Relaxed surfaces of TaScGe (I4/mmm)

Miller indices refer to the conventional cell with roughly a = 3.9 Å, c = 14.8 Å. A slab's termination, or an adsorbate's site, needn't be the most stable one. Unless it was free, the lattice is the bulk crystal's, which may come from another functional.

A (001) slab (4 Ge, 4 Sc and 4 Ta atoms, net moment 0.6 μB), relaxed in r2SCAN+rVV10:
12
Lattice="3.8894 0 0 0 3.8894 0 0 0 27.5198" pbc="T T F"
Sc 1.945 1.945 7.553
Ge 0 0 8.031
Ta 1.945 0 10.043
Ta 0 1.945 10.043
Ge 0 0 12.04
Sc 1.945 1.945 12.64
Sc 0 0 14.879
Ge 1.945 1.945 15.48
Ta 1.945 0 17.476
Ta 0 1.945 17.476
Ge 1.945 1.945 19.489
Sc 0 0 19.967

A (112) slab (16 Ge, 16 Sc and 16 Ta atoms), relaxed in r2SCAN+rVV10:
48
Lattice="5.5005 0 0 0 15.846 0 0 0 23.8342" pbc="T T F"
Ge 0 3.718 7.423
Ge 0 11.641 7.423
Sc 2.75 4.27 7.761
Sc 2.75 12.193 7.761
Ta 1.367 1.503 8.133
Ta 4.134 1.503 8.133
Ta 1.367 9.426 8.133
Ta 4.134 9.426 8.133
Sc 0 6.438 8.459
Ge 2.75 7.069 8.486
Sc 0 14.361 8.459
Ge 2.75 14.992 8.486
Ge 2.75 2.814 10.09
Ge 2.75 10.737 10.09
Sc 0 3.39 10.284
Sc 0 11.312 10.284
Ta 1.384 0.478 10.634
Ta 4.117 0.478 10.634
Ta 1.384 8.401 10.634
Ta 4.117 8.401 10.634
Sc 2.75 5.521 10.957
Sc 2.75 13.444 10.957
Ge 0 6.066 11.198
Ge 0 13.989 11.198
Ge 0 1.857 12.636
Ge 0 9.78 12.636
Sc 2.75 2.402 12.877
Sc 2.75 10.325 12.877
Ta 1.384 7.444 13.2
Ta 4.117 7.444 13.2
Ta 1.384 15.367 13.2
Ta 4.117 15.367 13.2
Sc 0 4.533 13.55
Sc 0 12.456 13.55
Ge 2.75 5.109 13.744
Ge 2.75 13.032 13.744
Ge 2.75 0.854 15.349
Ge 2.75 8.777 15.349
Sc 0 1.485 15.375
Sc 0 9.408 15.375
Ta 1.367 6.42 15.701
Ta 4.134 6.42 15.701
Ta 1.367 14.343 15.701
Ta 4.134 14.343 15.701
Sc 2.75 3.653 16.073
Sc 2.75 11.576 16.073
Ge 0 4.205 16.411
Ge 0 12.128 16.411

A (100) slab (12 Ge, 12 Sc and 12 Ta atoms), relaxed in r2SCAN+rVV10:
36
Lattice="3.8894 0 0 0 14.8607 0 0 0 24.6236" pbc="T T F"
Ge 1.945 5.492 7.447
Ge 1.945 9.369 7.448
Ta 0 0 7.52
Sc 1.945 2.551 7.494
Ta 0 7.43 7.47
Sc 1.945 12.31 7.494
Ta 1.945 0 9.366
Ge 0 2.016 9.371
Sc 0 4.846 9.395
Ta 1.945 7.43 9.411
Sc 0 10.015 9.396
Ge 0 12.844 9.372
Ta 0 0 11.309
Sc 1.945 2.593 11.342
Sc 1.945 12.267 11.342
Ge 1.945 5.437 11.352
Ta 0 7.43 11.386
Ge 1.945 9.423 11.352
Ta 1.945 0 13.237
Ge 0 1.993 13.271
Sc 0 4.837 13.281
Ta 1.945 7.43 13.314
Sc 0 10.024 13.281
Ge 0 12.868 13.271
Ta 0 0 15.212
Sc 1.945 2.585 15.228
Sc 1.945 12.276 15.228
Ge 1.945 5.414 15.252
Ta 0 7.43 15.258
Ge 1.945 9.447 15.252
Sc 0 4.879 17.13
Ta 1.945 7.43 17.104
Sc 0 9.981 17.129
Ta 1.945 0 17.154
Ge 0 1.938 17.176
Ge 0 12.922 17.176

A (113) slab (20 Ge, 20 Sc and 20 Ta atoms, net moment 0.4 μB), relaxed in r2SCAN+rVV10:
60
Lattice="5.5005 0 0 2.7502 16.9975 0 0 0 26.1912" pbc="T T F"
Ge 2.75 10.921 7.42
Sc 2.75 5.788 7.677
Ge 5.5 6.263 7.744
Ta 4.119 8.623 7.798
Ta 6.882 8.623 7.798
Sc 5.5 11.406 7.846
Ge 5.5 1.651 8.622
Sc 2.75 13.393 8.894
Ge 5.5 13.99 9.019
Ta 4.111 16.348 9.013
Ta 6.89 16.348 9.013
Sc 2.75 2.137 9.056
Sc 5.5 4.24 9.832
Ge 5.5 9.604 9.929
Ta 1.37 7.205 10.083
Ta 4.13 7.205 10.083
Ge 2.75 4.763 10.226
Sc 2.75 10.139 10.204
Ge 2.75 0.373 11.134
Sc 5.5 12.104 11.242
Ta 4.132 14.998 11.344
Ta 6.869 14.998 11.344
Sc 5.5 0.92 11.4
Ge 2.75 12.611 11.557
Ge 2.75 8.222 12.267
Sc 2.75 2.916 12.378
Ta 1.375 5.819 12.446
Ta 4.125 5.819 12.446
Ge 5.5 3.437 12.643
Sc 5.5 8.754 12.576
Ge 2.75 16.051 13.548
Sc 2.75 10.734 13.615
Ta 4.125 13.67 13.745
Ta 6.876 13.67 13.745
Sc 5.5 16.573 13.813
Ge 5.5 11.266 13.924
Ge 5.5 6.878 14.634
Sc 5.5 1.571 14.791
Ta 1.381 4.491 14.847
Ta 4.119 4.491 14.847
Sc 2.75 7.385 14.949
Ge 2.75 2.118 15.057
Sc 5.5 9.349 15.988
Ge 5.5 14.726 15.965
Ta 4.12 12.284 16.109
Ta 6.881 12.284 16.109
Ge 2.75 9.885 16.262
Sc 2.75 15.248 16.359
Sc 2.75 0.354 17.135
Ta 1.361 3.14 17.178
Ta 4.14 3.14 17.178
Ge 2.75 5.499 17.172
Sc 5.5 6.096 17.297
Ge 5.5 0.841 17.569
Sc 2.75 8.083 18.345
Ta 4.132 10.866 18.394
Ta 6.869 10.866 18.394
Ge 2.75 13.225 18.447
Sc 5.5 13.701 18.514
Ge 5.5 8.567 18.771

A (116) slab (24 Ge, 24 Sc and 24 Ta atoms, net moment 1.2 μB), relaxed in r2SCAN+rVV10:
72
Lattice="5.5005 0 0 0 22.2067 0 0 0 27.9585" pbc="T T F"
Sc 0 18.64 7.611
Ge 2.75 19.015 7.807
Ta 1.363 21.249 8.588
Ta 4.137 21.249 8.588
Ge 0 1.346 8.983
Sc 2.75 16.579 9.293
Sc 2.75 5.395 9.49
Sc 2.75 1.649 9.58
Ge 0 5.815 9.712
Ge 0 16.845 9.68
Ta 1.383 19.195 10.328
Ta 4.117 19.195 10.328
Ta 1.387 8.023 10.471
Ta 4.114 8.023 10.471
Ge 2.75 10.326 10.764
Ge 2.75 21.504 10.945
Sc 0 3.291 11.049
Sc 0 14.451 11.11
Sc 0 10.614 11.379
Sc 0 21.942 11.354
Ge 2.75 14.811 11.488
Ge 2.75 3.648 11.601
Ta 1.374 17.136 12.115
Ta 4.126 17.136 12.115
Ta 1.37 5.991 12.242
Ta 4.13 5.991 12.242
Ge 0 19.465 12.717
Ge 0 8.286 12.83
Sc 2.75 12.318 12.786
Sc 2.75 1.209 13.008
Sc 2.75 8.735 13.187
Sc 2.75 19.835 13.178
Ge 0 12.716 13.293
Ge 0 1.634 13.418
Ta 1.377 15.055 13.914
Ta 4.124 15.055 13.914
Ta 1.373 3.95 14.044
Ta 4.127 3.95 14.044
Ge 2.75 17.371 14.541
Ge 2.75 6.288 14.666
Sc 0 10.269 14.772
Sc 0 21.376 14.78
Sc 0 17.796 14.951
Ge 2.75 10.718 15.128
Sc 0 6.686 15.173
Ge 2.75 21.746 15.242
Ta 1.38 13.013 15.716
Ta 4.12 13.013 15.716
Ta 1.376 1.868 15.844
Ta 4.125 1.868 15.844
Ge 0 15.356 16.357
Ge 0 4.193 16.471
Sc 2.75 8.39 16.58
Sc 2.75 19.269 16.604
Sc 2.75 4.554 16.849
Sc 2.75 15.714 16.91
Ge 0 19.707 17.013
Ge 0 8.678 17.195
Ta 1.363 10.981 17.487
Ta 4.137 10.981 17.487
Ta 1.367 22.016 17.63
Ta 4.133 22.016 17.63
Ge 2.75 13.189 18.246
Ge 2.75 2.16 18.278
Sc 0 17.355 18.378
Sc 0 13.61 18.469
Sc 0 2.425 18.666
Ge 2.75 17.658 18.975
Ta 1.387 19.962 19.37
Ta 4.114 19.962 19.37
Ge 0 22.196 20.152
Sc 2.75 0.365 20.348

A (114) slab (20 Ge, 20 Sc and 20 Ta atoms), relaxed in r2SCAN+rVV10:
60
Lattice="5.5005 0 0 0 18.4895 0 0 0 24.6191" pbc="T T F"
Sc 2.75 1.377 7.566
Sc 0 10.621 7.566
Ge 0 1.832 7.692
Ge 2.75 11.077 7.692
Ge 2.75 6.483 7.929
Ge 0 15.728 7.929
Ta 1.382 4.155 8.019
Ta 4.118 4.155 8.019
Ta 1.368 13.4 8.019
Ta 4.133 13.4 8.019
Sc 0 6.893 8.434
Sc 2.75 16.138 8.434
Sc 2.75 8.84 9.502
Sc 0 18.084 9.502
Ge 2.75 0.055 9.973
Ge 0 9.3 9.973
Ta 1.37 2.476 10.13
Ta 4.13 2.476 10.13
Ta 1.38 11.721 10.13
Ta 4.121 11.721 10.13
Ge 0 4.864 10.264
Ge 2.75 14.109 10.264
Sc 2.75 5.369 10.585
Sc 0 14.613 10.585
Sc 0 7.197 11.844
Sc 2.75 16.441 11.844
Ge 2.75 7.676 12.17
Ge 0 16.921 12.17
Ta 1.375 0.818 12.31
Ta 4.125 0.818 12.31
Ta 1.375 10.063 12.31
Ta 4.125 10.063 12.31
Ge 2.75 3.205 12.449
Ge 0 12.45 12.449
Sc 0 3.684 12.775
Sc 2.75 12.929 12.775
Sc 2.75 5.512 14.034
Sc 0 14.757 14.034
Ge 0 6.017 14.355
Ge 2.75 15.262 14.355
Ta 1.37 8.405 14.489
Ta 4.13 8.405 14.489
Ta 1.38 17.65 14.489
Ta 4.121 17.65 14.489
Ge 0 1.582 14.646
Ge 2.75 10.826 14.646
Sc 2.75 2.041 15.117
Sc 0 11.286 15.117
Sc 0 3.988 16.185
Sc 2.75 13.233 16.185
Ta 1.382 6.726 16.601
Ta 4.118 6.726 16.601
Ta 1.368 15.97 16.601
Ta 4.133 15.97 16.601
Ge 2.75 4.398 16.69
Ge 0 13.643 16.69
Ge 0 9.049 16.927
Ge 2.75 18.294 16.927
Sc 0 0.26 17.053
Sc 2.75 9.504 17.053

A (111) slab (16 Ge, 16 Sc and 16 Ta atoms, net moment 1.4 μB), relaxed in r2SCAN+rVV10 with the first 19 atoms held:
48
Lattice="5.5005 0 0 2.7502 15.113 0 0 0 25.3548" pbc="T T F"
Sc 2.75 1.55 10.627
Sc 5.5 3.754 11.034
Ge 2.75 4.347 11.144
Ta 4.125 13.862 11.506
Ta 6.876 13.862 11.506
Ge 2.75 8.264 11.869
Sc 5.5 8.857 11.979
Sc 2.75 11.06 12.386
Ge 5.5 11.653 12.496
Ta 1.375 6.055 12.859
Ta 4.125 6.055 12.859
Ge 2.75 0.457 13.221
Sc 5.5 1.05 13.331
Sc 2.75 3.253 13.739
Ge 5.5 3.846 13.848
Ta 4.125 13.361 14.211
Ta 6.876 13.361 14.211
Ge 5.5 7.763 14.573
Sc 2.75 8.356 14.683
Ta 1.416 7.005 7.588
Ta 4.084 7.005 7.588
Ge 2.75 1.368 7.767
Sc 5.5 1.977 8.026
Sc 2.75 4.233 8.357
Ge 5.5 4.816 8.359
Ta 4.132 14.433 8.864
Ta 6.869 14.433 8.864
Ge 5.5 8.792 9.077
Sc 2.75 9.294 9.285
Ge 2.75 12.174 9.639
Sc 5.5 11.606 9.734
Ta 1.363 6.543 10.173
Ta 4.138 6.543 10.173
Ge 5.5 0.947 10.559
Sc 5.5 10.552 15.047
Ge 2.75 11.159 15.154
Ta 1.361 5.551 15.612
Ta 4.139 5.551 15.612
Sc 2.75 0.561 15.995
Ge 2.75 15.047 16.088
Sc 5.5 2.822 16.386
Ge 2.75 3.375 16.55
Ta 4.132 12.779 16.844
Ta 6.869 12.779 16.844
Ge 2.75 7.262 17.256
Sc 5.5 7.885 17.303
Sc 2.75 10.051 17.668
Ge 5.5 10.709 17.904

A (101) slab (12 Ge, 12 Sc and 12 Ta atoms), relaxed in r2SCAN+rVV10 with the first 12 atoms held:
36
Lattice="3.8894 0 0 0 15.3612 0 0 0 25.5311" pbc="T T F"
Ta 1.945 7.188 11.213
Ta 0 14.869 11.213
Sc 1.945 2.018 11.87
Sc 0 9.698 11.87
Ge 1.945 4.769 12.59
Ge 0 12.45 12.59
Ta 0 6.696 13.094
Ta 1.945 14.376 13.094
Ge 0 0.942 13.598
Ge 1.945 8.623 13.598
Sc 0 3.693 14.318
Sc 1.945 11.374 14.318
Ta 0 0.505 7.645
Ta 1.945 8.186 7.645
Sc 1.945 2.88 8.154
Sc 0 10.56 8.154
Ge 1.945 5.738 8.728
Ge 0 13.419 8.728
Ta 0 7.658 9.353
Ta 1.945 15.338 9.353
Ge 0 1.938 9.867
Ge 1.945 9.618 9.867
Sc 0 4.699 10.548
Sc 1.945 12.38 10.548
Ta 1.945 6.217 14.975
Ta 0 13.897 14.975
Sc 1.945 1.075 15.621
Sc 0 8.756 15.621
Ge 1.945 3.899 16.444
Ge 0 11.58 16.444
Ta 0 5.844 16.85
Ta 1.945 13.525 16.85
Ge 1.945 7.628 17.345
Ge 0 15.309 17.345
Sc 0 2.642 17.758
Sc 1.945 10.323 17.758

A (101) slab (12 Ge, 12 Sc and 12 Ta atoms, net moment 0.3 μB), relaxed in r2SCAN+rVV10:
36
Lattice="3.8894 0 0 0 15.3612 0 0 0 26.1881" pbc="T T F"
Ta 1.945 7.244 7.671
Sc 0 9.616 8.195
Sc 1.945 2.069 8.409
Ge 1.945 4.794 8.732
Ge 0 12.431 8.829
Ta 1.945 14.222 9.304
Ta 0 6.706 9.375
Ge 0 0.819 9.718
Ge 1.945 8.643 9.904
Sc 1.945 11.384 10.545
Sc 0 3.673 10.563
Ta 1.945 6.195 11.207
Ta 0 13.878 11.202
Sc 1.945 1.037 11.831
Sc 0 8.708 11.932
Ge 1.945 3.766 12.615
Ge 0 11.483 12.58
Ta 0 5.699 13.084
Ta 1.945 13.403 13.104
Ge 1.945 7.619 13.608
Ge 0 15.336 13.573
Sc 1.945 10.395 14.256
Sc 0 2.704 14.357
Ta 1.945 5.225 14.986
Ta 0 12.907 14.981
Sc 1.945 0.069 15.625
Sc 0 7.719 15.643
Ge 0 10.46 16.284
Ge 1.945 2.923 16.47
Ta 1.945 12.397 16.813
Ta 0 4.881 16.884
Ge 1.945 6.672 17.359
Ge 0 14.309 17.457
Sc 0 1.672 17.779
Sc 1.945 9.487 17.993
Ta 0 11.858 18.518

A (107) slab (24 Ge, 24 Sc and 24 Ta atoms, net moment 1.4 μB), relaxed in r2SCAN+rVV10 with the first 38 atoms held:
72
Lattice="3.8894 0 0 0 31.0177 0 0 0 29.5771" pbc="T T F"
Ta 0 12.241 11.993
Ta 1.945 27.75 11.993
Sc 0 1.389 12.408
Sc 1.945 16.898 12.408
Ge 0 14.902 12.81
Ge 1.945 30.411 12.81
Ta 1.945 10.534 12.925
Ta 0 26.043 12.925
Ge 0 6.166 13.04
Ge 1.945 21.674 13.04
Sc 1.945 4.17 13.443
Sc 0 19.678 13.443
Ta 0 8.827 13.857
Ta 1.945 24.336 13.857
Sc 1.945 13.484 14.271
Sc 0 28.993 14.271
Ge 0 11.488 14.673
Ge 1.945 26.997 14.673
Ta 1.945 7.12 14.789
Ta 0 22.629 14.789
Ge 0 2.752 14.904
Ge 1.945 18.26 14.904
Sc 1.945 0.756 15.306
Sc 0 16.264 15.306
Ta 0 5.413 15.72
Ta 1.945 20.922 15.72
Sc 1.945 10.07 16.134
Sc 0 25.579 16.134
Ge 0 8.074 16.537
Ge 1.945 23.583 16.537
Ta 1.945 3.706 16.652
Ta 0 19.215 16.652
Ge 1.945 14.846 16.767
Ge 0 30.355 16.767
Sc 0 12.851 17.17
Sc 1.945 28.359 17.17
Ta 0 1.999 17.584
Ta 1.945 17.508 17.584
Ge 1.945 0.913 7.534
Sc 0 30.051 7.888
Ta 0 1.807 9.113
Ge 1.945 28.523 9.284
Ge 0 13.047 9.397
Sc 1.945 11.135 9.746
Sc 0 26.579 9.801
Ta 1.945 0.165 10.167
Sc 0 4.723 10.675
Ge 1.945 2.833 10.838
Ta 1.945 13.924 10.994
Ge 0 9.591 11.143
Ta 0 29.438 11.073
Ge 1.945 25.08 11.155
Sc 1.945 7.599 11.591
Sc 0 23.138 11.674
Sc 1.945 6.608 17.905
Sc 0 22.151 17.977
Ge 0 4.668 18.425
Ge 1.945 20.162 18.432
Ta 1.945 0.297 18.517
Ta 0 15.793 18.497
Ge 0 26.938 18.589
Sc 1.945 25.043 19.035
Ta 1.945 14.197 19.318
Ta 0 29.585 19.415
Sc 1.945 3.173 19.778
Sc 0 18.617 19.799
Ge 0 1.231 20.297
Ge 1.945 16.669 20.285
Ta 1.945 27.902 20.342
Ta 0 26.317 21.164
Sc 1.945 30.708 21.65
Ge 0 28.776 22.134
